Relaxed surfaces of Pt3Ge2 (Pnma)

Miller indices refer to the conventional cell with roughly a = 12.2 Å, b = 7.5 Å, c = 6.9 Å. A slab's termination, or an adsorbate's site, needn't be the most stable one. Unless it was free, the lattice is the bulk crystal's, which may come from another functional.

A (001) slab with O added as an adsorbate (32 Ge, 1 O and 48 Pt atoms), relaxed in r2SCAN with the first 40 atoms held:
81
Lattice="7.5756 0 0 0 12.3036 0 0 0 29.7815" pbc="T T F"
Ge 0.001 3.079 5.932
Ge 3.787 3.079 5.932
Pt 1.894 2.715 7.528
Pt 5.682 3.439 7.531
Pt 4.179 1.156 7.697
Pt 7.185 1.156 7.697
Pt 0.389 5 7.699
Pt 3.399 5 7.699
Ge 1.894 0.168 7.763
Ge 5.682 5.987 7.766
Ge 1.894 6.368 9.17
Ge 5.682 12.089 9.169
Ge 0.002 3.077 9.332
Ge 3.785 3.077 9.332
Pt 4.25 7.284 9.334
Pt 7.113 7.284 9.334
Pt 0.463 11.174 9.331
Pt 3.325 11.174 9.331
Pt 1.894 8.845 9.426
Pt 5.682 9.612 9.419
Ge 1.894 0.083 11.044
Pt 4.261 1.108 11.048
Pt 7.102 1.108 11.048
Pt 1.894 2.633 10.988
Pt 5.682 3.516 10.979
Pt 0.473 5.044 11.047
Pt 3.315 5.044 11.047
Ge 5.682 6.068 11.044
Ge 3.791 9.231 10.981
Ge 7.572 9.231 10.981
Ge 3.79 3.077 12.751
Ge 7.573 3.077 12.751
Ge 1.894 6.243 12.779
Pt 4.242 7.273 12.755
Pt 7.121 7.273 12.755
Pt 1.894 8.795 12.843
Pt 5.682 9.658 12.843
Pt 0.455 11.18 12.756
Pt 3.333 11.18 12.756
Ge 5.682 12.211 12.778
Pt 1.894 2.645 14.442
Pt 5.682 3.508 14.445
Ge 1.895 0.093 14.504
Pt 4.244 1.121 14.523
Pt 7.123 1.125 14.519
Pt 0.452 5.028 14.521
Pt 3.332 5.032 14.526
Ge 5.681 6.061 14.505
Ge 0.003 9.225 14.525
Ge 3.785 9.225 14.528
Ge 1.89 6.229 16.238
Pt 4.256 7.266 16.233
Pt 7.098 7.255 16.233
Pt 0.479 11.198 16.228
Pt 3.32 11.187 16.228
Ge 5.686 12.225 16.233
Ge 0.002 3.075 16.304
Ge 3.786 3.075 16.298
Pt 1.89 8.781 16.313
Pt 5.686 9.673 16.303
Pt 4.254 1.133 17.935
Pt 1.89 2.692 17.864
Pt 5.686 3.456 17.86
Pt 3.322 5.015 17.939
Ge 7.571 9.229 17.942
Pt 7.113 1.121 17.963
Pt 0.462 5.027 17.968
Ge 3.795 9.228 17.958
Ge 1.904 0.219 18.118
Ge 5.672 5.926 18.12
Ge 1.891 6.311 19.534
Ge 5.686 12.142 19.532
Pt 4.166 7.303 19.571
Pt 7.16 7.296 19.572
Pt 0.414 11.161 19.574
Pt 3.413 11.151 19.571
Pt 1.893 8.866 19.756
Pt 5.684 9.586 19.777
Ge 0.008 9.231 21.32
Ge 3.781 9.229 21.361
O 0.03 9.222 22.96

A (001) slab (32 Ge and 48 Pt atoms), relaxed in r2SCAN with the first 40 atoms held:
80
Lattice="7.5756 0 0 0 12.3036 0 0 0 29.7815" pbc="T T F"
Ge 0.001 3.079 5.932
Ge 3.787 3.079 5.932
Pt 1.894 2.715 7.528
Pt 5.682 3.439 7.531
Pt 4.179 1.156 7.697
Pt 7.185 1.156 7.697
Pt 0.389 5 7.699
Pt 3.399 5 7.699
Ge 1.894 0.168 7.763
Ge 5.682 5.987 7.766
Ge 1.894 6.368 9.17
Ge 5.682 12.089 9.169
Ge 0.002 3.077 9.332
Ge 3.785 3.077 9.332
Pt 4.25 7.284 9.334
Pt 7.113 7.284 9.334
Pt 0.463 11.174 9.331
Pt 3.325 11.174 9.331
Pt 1.894 8.845 9.426
Pt 5.682 9.612 9.419
Ge 1.894 0.083 11.044
Pt 4.261 1.108 11.048
Pt 7.102 1.108 11.048
Pt 1.894 2.633 10.988
Pt 5.682 3.516 10.979
Pt 0.473 5.044 11.047
Pt 3.315 5.044 11.047
Ge 5.682 6.068 11.044
Ge 3.791 9.231 10.981
Ge 7.572 9.231 10.981
Ge 3.79 3.077 12.751
Ge 7.573 3.077 12.751
Ge 1.894 6.243 12.779
Pt 4.242 7.273 12.755
Pt 7.121 7.273 12.755
Pt 1.894 8.795 12.843
Pt 5.682 9.658 12.843
Pt 0.455 11.18 12.756
Pt 3.333 11.18 12.756
Ge 5.682 12.211 12.778
Pt 1.893 2.645 14.44
Pt 5.682 3.508 14.443
Ge 1.894 0.093 14.503
Pt 4.242 1.125 14.522
Pt 7.123 1.123 14.522
Pt 0.452 5.03 14.525
Pt 3.334 5.028 14.525
Ge 5.681 6.062 14.505
Ge 0.003 9.224 14.527
Ge 3.785 9.224 14.526
Ge 1.893 6.233 16.236
Pt 4.26 7.259 16.235
Pt 7.101 7.26 16.239
Pt 0.474 11.193 16.232
Pt 3.315 11.194 16.228
Ge 5.682 12.22 16.23
Ge 0.001 3.076 16.301
Ge 3.786 3.076 16.302
Pt 1.894 8.783 16.296
Pt 5.682 9.67 16.288
Pt 4.25 1.13 17.94
Pt 7.112 1.129 17.939
Pt 1.893 2.689 17.864
Pt 5.682 3.46 17.861
Pt 0.463 5.02 17.947
Pt 3.325 5.019 17.947
Ge 3.792 9.231 17.944
Ge 7.571 9.231 17.945
Ge 1.894 0.212 18.114
Ge 5.681 5.934 18.117
Ge 1.894 6.317 19.517
Ge 5.681 12.141 19.517
Pt 4.175 7.308 19.578
Pt 7.185 7.307 19.581
Pt 0.386 11.152 19.582
Pt 3.404 11.15 19.578
Pt 1.893 8.869 19.742
Pt 5.682 9.585 19.763
Ge 0.007 9.231 21.35
Ge 3.78 9.231 21.345
